Relaxed structures from a DFT study of Ta at the coincidence interface of Rh(111) with Al-terminated α-Al2O3(0001)

They can include metastable forms and reference structures, such as a clean host or a free molecule. Learned potentials proposed many of the starting structures, and made any amorphous part.

A periodic cell (Al32O48Rh83Ta), relaxed in r2SCAN with the first 28 atoms held:
164
Lattice="8.0621 4.6547 0 -8.0621 4.6547 0 0 0 24.9" pbc="T T T"
O 1.308 0.843 20.363
O 2.65 3.04 20.363
O 0.077 3.103 20.363
O -2.723 3.17 20.363
O 5.339 3.17 20.363
O -3.954 5.43 20.363
O -1.381 5.367 20.363
O 4.108 5.43 20.363
O 6.681 5.367 20.363
O 1.308 5.498 20.363
O 2.65 7.694 20.363
O 0.077 7.758 20.363
Al -1.342 2.329 20.955
Al -5.374 4.656 20.955
Al 2.689 4.656 20.955
Al -1.342 6.983 20.955
Rh 0.012 1.549 23.277
Rh 2.687 1.564 23.277
Rh -4.019 3.876 23.277
Rh -1.344 3.892 23.277
Rh 1.336 3.872 23.277
Rh 4.043 3.876 23.277
Rh 6.718 3.892 23.277
Rh -2.695 6.2 23.277
Rh 0.012 6.203 23.277
Rh 2.687 6.219 23.277
Rh 5.367 6.2 23.277
Rh 1.336 8.527 23.277
Rh -1.341 0.788 0.54
Rh -5.373 3.115 0.543
Rh -2.678 3.096 0.537
Rh -0.012 3.1 0.542
Rh 2.69 3.116 0.537
Rh -6.71 5.422 0.54
Rh -4.043 5.426 0.536
Rh -1.342 5.443 0.537
Rh 1.353 5.422 0.537
Rh 4.019 5.427 0.537
Rh -2.679 7.75 0.543
Rh -0.012 7.755 0.54
Rh 0 0 2.715
Rh -4.031 2.327 2.709
Rh -1.343 2.328 2.723
Rh 1.343 2.328 2.703
Rh 4.03 2.327 2.709
Rh -5.374 4.654 2.723
Rh -2.688 4.655 2.705
Rh 0 4.656 2.709
Rh 2.688 4.655 2.728
Rh 5.374 4.655 2.703
Rh -1.344 6.983 2.724
Rh 1.343 6.983 2.702
Rh -2.701 1.56 4.896
Rh 0 1.55 4.92
Rh 2.7 1.56 4.895
Rh -6.72 3.88 4.921
Rh -4.035 3.883 4.919
Rh -1.346 3.873 4.919
Rh 1.345 3.874 4.92
Rh 4.035 3.883 4.92
Rh 6.719 3.88 4.92
Rh -2.682 6.208 4.92
Rh 0 6.191 4.895
Rh 2.681 6.208 4.92
Rh -1.341 0.776 7.117
Rh 1.341 0.774 7.118
Rh -5.375 3.105 7.122
Rh -2.688 3.103 7.124
Rh -0.001 3.103 7.122
Rh 2.688 3.104 7.123
Rh 5.377 3.104 7.122
Rh -4.032 5.431 7.123
Rh -1.343 5.431 7.123
Rh 1.344 5.429 7.124
Rh 4.029 5.431 7.123
Rh -0.001 7.761 7.117
Rh -4.03 2.326 9.32
Rh -1.338 2.32 9.298
Rh 1.335 2.321 9.285
Rh 4.028 2.326 9.32
Rh -5.386 4.652 9.299
Rh -2.688 4.655 9.288
Rh -0.001 4.657 9.32
Rh 2.687 4.655 9.302
Rh 5.383 4.652 9.285
Rh -1.341 6.992 9.298
Rh 1.341 6.99 9.284
Ta -0.001 0 9.371
Rh 2.612 1.51 11.489
Rh -0.001 1.651 11.492
Rh -1.423 3.846 11.48
Rh 1.418 3.842 11.481
Rh 6.63 3.83 11.491
Rh -4.023 3.96 11.48
Rh 4.023 3.962 11.481
Rh -2.623 6.156 11.48
Rh 2.615 6.158 11.481
Rh 5.444 6.164 11.49
Rh -0.001 6.288 11.49
Rh 1.428 8.483 11.491
Al 0.001 0.001 13.441
Al -4.031 2.328 13.423
Al 4.032 2.327 13.423
Al 0 4.655 13.423
O 2.57 1.522 13.819
O 0.035 1.666 13.831
O -1.46 3.85 13.818
O 1.427 3.791 13.819
O 6.603 3.853 13.83
O -3.998 3.996 13.819
O 4.066 3.995 13.818
O -2.602 6.12 13.818
O 5.459 6.12 13.819
O 2.57 6.178 13.818
O 0.034 6.323 13.819
O 1.425 8.447 13.831
Al -1.344 2.329 14.798
Al -5.373 4.655 14.798
Al 2.688 4.655 14.794
Al -1.343 6.982 14.797
Al 1.344 2.328 15.057
Al -2.687 4.655 15.053
Al 5.375 4.655 15.057
Al 1.345 6.983 15.057
O -1.338 0.875 15.985
O -2.606 3.051 15.981
O -0.087 3.061 15.983
O -5.367 3.201 15.983
O 2.694 3.201 15.981
O -6.635 5.378 15.986
O -4.117 5.388 15.981
O 1.426 5.377 15.981
O 3.944 5.388 15.981
O -1.337 5.528 15.981
O -2.606 7.704 15.983
O -0.087 7.713 15.985
Al 0.001 0.001 16.92
Al -4.03 2.328 16.918
Al 4.032 2.328 16.918
Al 0.001 4.656 16.918
Al -1.342 2.328 17.398
Al -5.374 4.655 17.398
Al 2.688 4.655 17.397
Al -1.343 6.983 17.398
O 0.021 1.446 18.189
O 2.772 1.623 18.188
O -4.01 3.773 18.188
O 4.051 3.773 18.188
O 1.242 3.917 18.188
O -1.26 3.95 18.188
O 6.802 3.95 18.189
O 0.02 6.1 18.188
O -2.789 6.244 18.188
O 5.273 6.244 18.188
O 2.771 6.277 18.188
O 1.242 8.571 18.189
Al 1.345 2.329 19.244
Al -2.686 4.656 19.244
Al 5.376 4.656 19.244
Al 1.345 6.983 19.244
Al 0.001 0.001 19.496
Al -4.03 2.328 19.495
Al 4.032 2.328 19.495
Al 0.001 4.656 19.495

A periodic cell (Al32O48Rh83Ta), relaxed in r2SCAN with the first 28 atoms held:
164
Lattice="8.0621 4.6547 0 -8.0621 4.6547 0 0 0 24.9" pbc="T T T"
O 1.308 0.843 20.363
O 2.65 3.04 20.363
O 0.077 3.103 20.363
O -2.723 3.17 20.363
O 5.339 3.17 20.363
O -3.954 5.43 20.363
O -1.381 5.367 20.363
O 4.108 5.43 20.363
O 6.681 5.367 20.363
O 1.308 5.498 20.363
O 2.65 7.694 20.363
O 0.077 7.758 20.363
Al -1.342 2.329 20.955
Al -5.374 4.656 20.955
Al 2.689 4.656 20.955
Al -1.342 6.983 20.955
Rh 0.012 1.549 23.277
Rh 2.687 1.564 23.277
Rh -4.019 3.876 23.277
Rh -1.344 3.892 23.277
Rh 1.336 3.872 23.277
Rh 4.043 3.876 23.277
Rh 6.718 3.892 23.277
Rh -2.695 6.2 23.277
Rh 0.012 6.203 23.277
Rh 2.687 6.219 23.277
Rh 5.367 6.2 23.277
Rh 1.336 8.527 23.277
Rh -1.343 0.788 0.543
Rh -5.374 3.116 0.536
Rh -2.677 3.096 0.536
Rh -0.01 3.097 0.54
Rh 2.686 3.115 0.54
Rh -6.708 5.425 0.54
Rh -4.041 5.426 0.542
Rh -1.344 5.443 0.537
Rh 1.353 5.424 0.542
Rh 4.019 5.425 0.536
Rh -2.677 7.751 0.537
Rh -0.011 7.752 0.537
Rh 0 0.001 2.705
Rh -4.031 2.327 2.707
Rh -1.344 2.327 2.724
Rh 1.344 2.328 2.713
Rh 4.031 2.327 2.706
Rh -5.373 4.655 2.723
Rh -2.686 4.654 2.706
Rh 0 4.655 2.705
Rh 2.687 4.656 2.723
Rh 5.373 4.654 2.706
Rh -1.344 6.982 2.727
Rh 1.343 6.984 2.706
Rh -2.683 1.556 4.919
Rh 0.002 1.552 4.921
Rh 2.685 1.553 4.921
Rh -4.037 3.881 4.918
Rh -1.359 3.888 4.893
Rh 1.343 3.877 4.922
Rh 4.045 3.887 4.893
Rh 6.723 3.881 4.919
Rh -2.692 6.211 4.92
Rh -0.001 6.201 4.919
Rh 2.688 6.2 4.918
Rh 1.343 8.517 4.894
Rh -1.343 0.778 7.123
Rh -2.69 3.103 7.121
Rh -0.002 3.105 7.116
Rh 2.689 3.104 7.116
Rh -6.718 5.429 7.117
Rh -4.034 5.431 7.123
Rh -1.344 5.433 7.122
Rh 1.345 5.429 7.124
Rh 4.031 5.433 7.12
Rh -2.686 7.758 7.122
Rh -0.002 7.757 7.122
Rh 2.689 7.756 7.12
Rh 0.001 0.008 9.32
Rh -4.031 2.327 9.32
Rh -1.331 2.328 9.3
Ta 1.343 2.327 9.336
Rh 4.023 2.323 9.32
Rh 2.679 4.644 9.3
Rh -5.381 4.667 9.3
Rh -2.686 4.653 9.286
Rh 0.006 4.651 9.32
Rh 5.372 4.653 9.286
Rh -1.345 6.983 9.299
Rh 1.343 6.984 9.287
Rh -0.024 1.622 11.486
Rh -6.649 3.841 11.487
Rh -1.413 3.835 11.486
Rh 6.637 3.835 11.484
Rh -4.023 3.949 11.481
Rh 1.415 3.862 11.486
Rh 4.026 3.958 11.486
Rh -5.427 6.15 11.486
Rh -2.612 6.159 11.484
Rh 2.619 6.179 11.481
Rh 5.43 6.161 11.481
Rh 0 6.295 11.484
Al -4.031 2.328 13.431
Al 4.036 2.331 13.434
Al -0.005 4.657 13.434
Al 0.001 9.305 13.434
O 2.573 1.53 13.828
O 0.038 1.663 13.828
O -1.463 3.848 13.821
O 1.421 3.791 13.829
O 6.598 3.849 13.818
O -3.998 3.997 13.818
O 4.064 3.999 13.821
O -2.601 6.117 13.82
O 5.461 6.119 13.818
O 2.569 6.176 13.818
O 0.034 6.326 13.819
O 1.432 8.446 13.821
Al -1.342 2.326 14.797
Al -5.373 4.658 14.797
Al 2.685 4.655 14.797
Al -1.343 6.983 14.796
Al 1.344 2.328 15.058
Al -2.687 4.654 15.056
Al 5.374 4.656 15.055
Al 1.346 6.983 15.055
O -1.338 0.872 15.983
O -2.606 3.049 15.982
O -0.088 3.059 15.986
O -5.367 3.201 15.982
O 2.694 3.203 15.986
O -6.635 5.377 15.986
O -4.116 5.387 15.984
O 1.425 5.379 15.984
O 3.944 5.388 15.982
O -1.336 5.528 15.981
O -2.606 7.704 15.981
O -0.087 7.716 15.981
Al 0.001 0.001 16.919
Al -4.03 2.328 16.919
Al 4.032 2.328 16.92
Al 0.001 4.655 16.919
Al -1.343 2.328 17.398
Al -5.374 4.655 17.398
Al 2.688 4.655 17.398
Al -1.343 6.983 17.398
O 0.02 1.445 18.189
O 2.772 1.623 18.189
O -4.011 3.773 18.188
O 4.052 3.773 18.188
O 1.242 3.917 18.189
O 6.802 3.95 18.188
O -1.26 3.951 18.188
O 0.02 6.1 18.188
O -2.788 6.244 18.188
O 5.273 6.244 18.188
O 2.771 6.277 18.188
O 1.242 8.571 18.188
Al 1.345 2.329 19.245
Al -2.686 4.655 19.244
Al 5.376 4.656 19.244
Al 1.345 6.983 19.244
Al 0.001 0.001 19.496
Al -4.03 2.328 19.496
Al 4.032 2.328 19.496
Al 0.001 4.656 19.496

A periodic cell (Al32O48Rh83Ta), relaxed in r2SCAN with the first 28 atoms held:
164
Lattice="8.0621 4.6547 0 -8.0621 4.6547 0 0 0 24.9" pbc="T T T"
O 1.308 0.843 20.363
O 2.65 3.04 20.363
O 0.077 3.103 20.363
O -2.723 3.17 20.363
O 5.339 3.17 20.363
O -3.954 5.43 20.363
O -1.381 5.367 20.363
O 4.108 5.43 20.363
O 6.681 5.367 20.363
O 1.308 5.498 20.363
O 2.65 7.694 20.363
O 0.077 7.758 20.363
Al -1.342 2.329 20.955
Al -5.374 4.656 20.955
Al 2.689 4.656 20.955
Al -1.342 6.983 20.955
Rh 0.012 1.549 23.277
Rh 2.687 1.564 23.277
Rh -4.019 3.876 23.277
Rh -1.344 3.892 23.277
Rh 1.336 3.872 23.277
Rh 4.043 3.876 23.277
Rh 6.718 3.892 23.277
Rh -2.695 6.2 23.277
Rh 0.012 6.203 23.277
Rh 2.687 6.219 23.277
Rh 5.367 6.2 23.277
Rh 1.336 8.527 23.277
Rh -1.343 0.79 0.54
Rh -5.374 3.116 0.537
Rh -2.677 3.095 0.54
Rh -0.013 3.098 0.54
Rh 2.689 3.117 0.537
Rh -6.708 5.422 0.543
Rh -4.043 5.426 0.536
Rh -1.343 5.444 0.543
Rh 1.354 5.423 0.537
Rh 4.019 5.426 0.542
Rh -2.677 7.75 0.537
Rh -0.012 7.753 0.536
Rh 0 0.001 2.706
Rh -4.031 2.328 2.706
Rh -1.343 2.328 2.733
Rh 1.344 2.328 2.703
Rh 4.031 2.328 2.708
Rh -5.374 4.655 2.727
Rh -2.687 4.656 2.703
Rh 0 4.655 2.706
Rh 2.687 4.655 2.727
Rh 5.374 4.655 2.703
Rh -1.344 6.983 2.727
Rh 1.343 6.982 2.705
Rh -2.686 1.553 4.921
Rh -0.001 1.553 4.921
Rh 2.682 1.556 4.918
Rh -4.044 3.886 4.895
Rh -1.344 3.877 4.92
Rh 1.356 3.887 4.896
Rh 4.037 3.881 4.918
Rh -2.688 6.201 4.919
Rh 0.002 6.201 4.918
Rh 2.691 6.21 4.919
Rh -1.344 8.518 4.895
Rh 1.338 8.535 4.919
Rh -1.342 0.775 7.115
Rh 1.344 0.777 7.124
Rh -5.375 3.105 7.122
Rh -2.688 3.104 7.115
Rh 0 3.104 7.115
Rh 2.691 3.105 7.121
Rh -4.035 5.433 7.121
Rh -1.344 5.431 7.123
Rh 1.346 5.431 7.122
Rh 4.032 5.431 7.123
Rh -2.688 7.754 7.121
Rh -0.001 7.757 7.122
Rh -0.002 0.009 9.32
Rh -4.023 2.325 9.32
Ta -1.344 2.328 9.343
Rh 1.33 2.325 9.287
Rh 4.03 2.328 9.321
Rh -2.68 4.644 9.286
Rh -0.008 4.65 9.32
Rh -5.373 4.654 9.3
Rh 2.685 4.654 9.3
Rh 5.38 4.667 9.287
Rh -1.345 6.985 9.3
Rh 1.344 6.981 9.286
Rh 0.026 1.619 11.484
Rh 1.406 3.833 11.488
Rh 6.644 3.845 11.487
Rh -1.418 3.869 11.483
Rh 4.023 3.95 11.482
Rh -4.026 3.957 11.488
Rh 5.418 6.148 11.484
Rh -5.434 6.164 11.481
Rh -2.625 6.176 11.482
Rh 2.607 6.162 11.484
Rh 0 6.295 11.484
Rh 1.419 8.488 11.483
Al -4.033 2.33 13.436
Al 4.031 2.328 13.432
Al 0.004 4.656 13.435
Al 0 9.306 13.435
O 2.569 1.522 13.818
O 0.031 1.665 13.829
O -1.456 3.849 13.829
O 1.43 3.79 13.821
O 6.598 3.85 13.819
O -3.996 3.999 13.82
O 4.065 3.998 13.818
O -2.602 6.119 13.818
O 5.458 6.124 13.828
O 2.568 6.176 13.819
O 0.033 6.325 13.819
O 1.43 8.446 13.819
Al -1.343 2.328 14.802
Al -5.373 4.656 14.796
Al 2.688 4.654 14.796
Al -1.344 6.983 14.796
Al 1.342 2.326 15.056
Al -2.684 4.655 15.056
Al 5.374 4.658 15.056
Al 1.344 6.983 15.055
O -1.339 0.873 15.987
O -2.606 3.052 15.987
O -0.085 3.06 15.987
O -5.367 3.2 15.98
O 2.694 3.2 15.981
O -6.635 5.376 15.984
O -4.117 5.388 15.981
O 1.424 5.377 15.98
O 3.943 5.387 15.983
O -1.337 5.53 15.984
O -2.606 7.705 15.981
O -0.087 7.716 15.98
Al 0.001 0.001 16.92
Al -4.03 2.328 16.92
Al 4.032 2.328 16.919
Al 0.001 4.656 16.92
Al -1.343 2.328 17.4
Al -5.374 4.656 17.398
Al 2.689 4.656 17.398
Al -1.343 6.982 17.398
O 0.021 1.445 18.189
O 2.771 1.623 18.188
O -4.011 3.773 18.188
O 4.052 3.773 18.188
O 1.243 3.917 18.188
O 6.802 3.949 18.188
O -1.26 3.951 18.189
O 0.021 6.101 18.188
O -2.789 6.244 18.188
O 5.273 6.244 18.189
O 2.771 6.278 18.188
O 1.242 8.571 18.188
Al 1.345 2.329 19.244
Al -2.686 4.655 19.244
Al 5.376 4.655 19.244
Al 1.345 6.983 19.244
Al 0.001 0.001 19.496
Al -4.03 2.328 19.496
Al 4.032 2.328 19.496
Al 0.001 4.656 19.496

A periodic cell (Al32O48Rh83Ta), relaxed in r2SCAN with the first 28 atoms held:
164
Lattice="8.0621 4.6547 0 -8.0621 4.6547 0 0 0 24.9" pbc="T T T"
O 1.308 0.843 20.363
O 2.65 3.04 20.363
O 0.077 3.103 20.363
O -2.723 3.17 20.363
O 5.339 3.17 20.363
O -3.954 5.43 20.363
O -1.381 5.367 20.363
O 4.108 5.43 20.363
O 6.681 5.367 20.363
O 1.308 5.498 20.363
O 2.65 7.694 20.363
O 0.077 7.758 20.363
Al -1.342 2.329 20.955
Al -5.374 4.656 20.955
Al 2.689 4.656 20.955
Al -1.342 6.983 20.955
Rh 0.012 1.549 23.277
Rh 2.687 1.564 23.277
Rh -4.019 3.876 23.277
Rh -1.344 3.892 23.277
Rh 1.336 3.872 23.277
Rh 4.043 3.876 23.277
Rh 6.718 3.892 23.277
Rh -2.695 6.2 23.277
Rh 0.012 6.203 23.277
Rh 2.687 6.219 23.277
Rh 5.367 6.2 23.277
Rh 1.336 8.527 23.277
Rh -1.336 0.786 0.538
Rh -5.366 3.113 0.538
Rh -2.672 3.093 0.537
Rh -0.007 3.096 0.537
Rh 2.695 3.115 0.538
Rh -6.703 5.42 0.539
Rh -4.036 5.423 0.539
Rh -1.337 5.44 0.539
Rh 1.36 5.42 0.539
Rh 4.025 5.424 0.538
Rh -2.671 7.749 0.538
Rh -0.006 7.752 0.539
Rh -4.019 2.323 2.708
Rh -1.333 2.323 2.724
Rh 1.355 2.324 2.701
Rh -8.048 4.649 2.712
Rh 2.695 4.649 2.728
Rh -5.363 4.651 2.722
Rh -2.677 4.655 2.708
Rh 0.01 4.651 2.705
Rh 5.386 4.652 2.704
Rh -4.02 6.979 2.705
Rh -1.332 6.978 2.722
Rh 1.355 6.978 2.701
Rh -2.672 1.546 4.92
Rh 0.015 1.544 4.911
Rh -6.705 3.874 4.91
Rh -4.014 3.87 4.911
Rh -1.329 3.871 4.911
Rh 1.362 3.874 4.91
Rh 4.048 3.874 4.911
Rh -5.359 6.2 4.914
Rh -2.672 6.197 4.909
Rh 0.016 6.2 4.914
Rh 2.705 6.201 4.911
Rh -1.328 8.53 4.912
Rh -1.325 0.77 7.114
Rh -5.369 3.104 7.084
Rh -2.668 3.093 7.12
Rh 0.038 3.106 7.079
Rh 2.718 3.099 7.116
Rh -6.701 5.428 7.119
Rh -4.016 5.416 7.116
Rh -1.32 5.415 7.117
Rh 1.369 5.429 7.116
Rh 4.051 5.426 7.12
Rh -2.667 7.726 7.077
Rh 0.011 7.751 7.118
Rh -1.334 2.312 9.309
Rh 1.363 2.324 9.271
Rh -8.035 4.644 9.305
Rh -5.353 4.641 9.287
Rh -2.667 4.648 9.277
Rh 0.027 4.641 9.306
Rh 2.705 4.648 9.287
Rh 5.398 4.661 9.293
Rh -4.002 6.971 9.305
Rh -1.327 6.973 9.284
Rh 1.371 6.978 9.272
Rh -3.994 2.311 9.358
Ta -2.566 1.483 11.493
Rh 0.031 1.617 11.482
Rh -6.624 3.827 11.464
Rh -1.392 3.849 11.474
Rh 1.431 3.828 11.462
Rh -3.991 3.902 11.507
Rh 4.04 3.94 11.467
Rh -5.4 6.154 11.477
Rh -2.599 6.16 11.463
Rh 2.691 6.169 11.505
Rh 0.041 6.261 11.475
Rh -1.385 8.482 11.478
Al 4.035 2.33 13.409
Al 0.014 4.665 13.41
Al 0.02 9.296 13.401
O -2.618 1.517 13.638
Al -4.125 2.39 13.586
O 2.57 1.542 13.839
O 0.028 1.656 13.822
O 1.418 3.787 13.845
O -1.453 3.866 13.815
O 6.606 3.874 13.84
O 4.071 4 13.831
O -3.998 4.057 13.836
O -2.602 6.137 13.837
O 2.524 6.152 13.839
O 0.028 6.328 13.835
O 1.439 8.444 13.845
Al -1.343 2.338 14.773
Al 2.679 4.64 14.807
Al -5.386 4.684 14.816
Al -1.343 6.989 14.8
Al 1.336 2.334 15.059
Al 5.372 4.625 15.068
Al -2.685 4.681 15.057
Al 1.325 6.981 15.074
O -2.63 3.04 15.932
O 3.958 5.411 15.944
O -1.358 0.883 15.952
O -0.103 3.057 15.987
O -5.363 3.196 15.972
O 2.69 3.208 16.001
O -6.643 5.386 15.995
O -4.122 5.391 16.004
O 1.428 5.376 16.005
O -1.339 5.533 15.993
O -2.607 7.702 15.997
O -0.094 7.718 15.996
Al -0.007 0.005 16.919
Al -4.032 2.33 16.926
Al 4.028 2.331 16.931
Al -0.006 4.656 16.925
Al -1.342 2.33 17.393
Al -5.374 4.663 17.41
Al 2.672 4.652 17.41
Al -1.345 6.982 17.406
O 0.015 1.444 18.183
O 2.768 1.627 18.197
O -4.01 3.771 18.186
O 4.049 3.781 18.186
O -1.27 3.95 18.182
O 1.231 3.912 18.194
O 6.799 3.955 18.185
O 0.018 6.099 18.194
O -2.792 6.247 18.195
O 5.273 6.246 18.177
O 2.773 6.277 18.185
O 1.242 8.57 18.186
Al -2.687 4.657 19.249
Al 5.375 4.657 19.248
Al 1.344 6.984 19.249
Al 1.343 2.328 19.252
Al 0.001 0.001 19.498
Al -4.03 2.329 19.5
Al 4.032 2.329 19.503
Al 0 4.656 19.501

A slab (Al32O48Rh83Ta), relaxed in r2SCAN with the first 28 atoms held:
164
Lattice="8.0621 4.6547 0 -8.0621 4.6547 0 0 0 35.74" pbc="T T F"
O 1.308 0.843 13.251
O 2.65 3.039 13.251
O 0.077 3.103 13.251
O -2.723 3.17 13.251
O 5.34 3.17 13.251
O -3.954 5.43 13.251
O -1.381 5.367 13.251
O 4.108 5.43 13.251
O 6.681 5.367 13.251
O 1.308 5.497 13.251
O 2.65 7.694 13.251
O 0.077 7.757 13.251
Al -1.342 2.328 13.843
Al -5.373 4.655 13.843
Al 2.689 4.655 13.843
Al -1.342 6.983 13.843
Rh 0.012 1.548 16.164
Rh 2.687 1.564 16.164
Rh -4.019 3.876 16.164
Rh -1.344 3.891 16.164
Rh 1.336 3.872 16.164
Rh 4.043 3.876 16.164
Rh 6.718 3.891 16.164
Rh -2.695 6.199 16.164
Rh 0.012 6.203 16.164
Rh 2.687 6.219 16.164
Rh 5.367 6.199 16.164
Rh 1.336 8.527 16.164
Al 0.001 0.001 6.5
Al -4.03 2.328 6.5
Al 4.033 2.328 6.499
Al 0.001 4.655 6.5
O 2.576 1.531 6.707
O 0.039 1.661 6.707
O 1.419 3.793 6.707
O -1.455 3.859 6.707
O 6.607 3.859 6.707
O -3.991 3.988 6.707
O 4.07 3.988 6.707
O -2.612 6.12 6.707
O 5.45 6.12 6.707
O 2.576 6.186 6.707
O 0.039 6.315 6.707
O 1.42 8.447 6.707
Al -1.342 2.328 7.623
Al -5.373 4.656 7.623
Al 2.689 4.655 7.623
Al -1.342 6.983 7.623
Al 1.345 2.328 7.876
Al -2.686 4.655 7.876
Al 5.376 4.655 7.876
Al 1.345 6.983 7.876
O -1.342 0.876 8.884
O -2.6 3.054 8.884
O -0.085 3.055 8.884
O -5.373 3.203 8.884
O 2.689 3.203 8.884
O -6.631 5.381 8.884
O -4.116 5.382 8.884
O 1.431 5.381 8.884
O 3.946 5.382 8.884
O -1.342 5.531 8.884
O -2.6 7.708 8.884
O -0.085 7.709 8.884
Al 0.001 0.001 9.773
Al -4.03 2.328 9.773
Al 4.032 2.328 9.773
Al 0.001 4.655 9.773
Al -1.342 2.328 10.22
Al -5.373 4.655 10.22
Al 2.689 4.655 10.22
Al -1.342 6.983 10.22
O 0.011 1.448 11.09
O 2.774 1.613 11.09
O -4.02 3.776 11.09
O 4.042 3.775 11.09
O -1.257 3.941 11.09
O 1.25 3.923 11.09
O 6.805 3.941 11.09
O 0.011 6.103 11.09
O -2.781 6.251 11.09
O 2.774 6.268 11.09
O 5.281 6.251 11.09
O 1.25 8.578 11.09
Al 1.345 2.328 12.083
Al -2.686 4.655 12.083
Al 5.376 4.655 12.083
Al 1.345 6.983 12.083
Al 0.001 0.001 12.348
Al -4.03 2.328 12.347
Al 4.033 2.328 12.348
Al 0.001 4.655 12.347
Rh -1.343 0.789 18.324
Rh -5.375 3.116 18.322
Rh -2.676 3.094 18.324
Rh -0.014 3.097 18.323
Rh 2.688 3.116 18.322
Rh -6.707 5.421 18.328
Rh -4.044 5.425 18.322
Rh -1.343 5.444 18.328
Rh 1.354 5.422 18.322
Rh 4.017 5.424 18.328
Rh -2.677 7.749 18.322
Rh -0.013 7.751 18.322
Rh -1.345 2.326 20.518
Rh 1.342 2.326 20.492
Rh 4.029 2.326 20.495
Rh -5.375 4.652 20.514
Rh -2.688 4.653 20.492
Rh -0.002 4.653 20.492
Rh 2.684 4.652 20.515
Rh 5.373 4.654 20.492
Rh 8.061 4.654 20.492
Rh -1.345 6.982 20.514
Rh 1.342 6.981 20.495
Rh 4.03 6.98 20.492
Rh -0.003 1.551 22.71
Rh 2.683 1.552 22.709
Rh -4.045 3.884 22.685
Rh -1.346 3.876 22.71
Rh 1.354 3.884 22.686
Rh 4.033 3.878 22.709
Rh -2.69 6.201 22.709
Rh -0.001 6.201 22.709
Rh 2.688 6.207 22.709
Rh 5.374 6.205 22.71
Rh -1.346 8.518 22.685
Rh 1.338 8.533 22.709
Rh -1.345 0.778 24.91
Rh 1.34 0.775 24.914
Rh -2.686 3.1 24.91
Rh -0.005 3.1 24.909
Rh 2.686 3.103 24.916
Rh -4.034 5.429 24.916
Rh -1.345 5.426 24.914
Rh 1.343 5.428 24.916
Rh 4.031 5.43 24.915
Rh -2.688 7.755 24.916
Rh -0.002 7.755 24.915
Rh 2.685 7.758 24.916
Rh -0.009 0.009 27.094
Rh -4.02 2.326 27.093
Rh 1.328 2.325 27.093
Rh 4.029 2.325 27.086
Rh -2.683 4.641 27.093
Rh -0.009 4.641 27.093
Rh -5.378 4.654 27.091
Rh 2.685 4.653 27.092
Rh 5.379 4.664 27.093
Rh -1.346 6.979 27.091
Rh 1.341 6.98 27.086
Ta -1.347 2.325 27.182
Rh -4.031 3.873 29.248
Rh 1.335 3.873 29.25
Rh 4.016 3.866 29.237
Rh 6.714 3.881 29.248
Rh -5.363 6.199 29.236
Rh -2.694 6.22 29.236
Rh 0 6.218 29.236
Rh 2.67 6.199 29.237
Rh 1.353 8.52 29.236
Rh 0 1.548 29.287
Rh -1.347 3.879 29.287
Rh 5.369 6.202 29.287
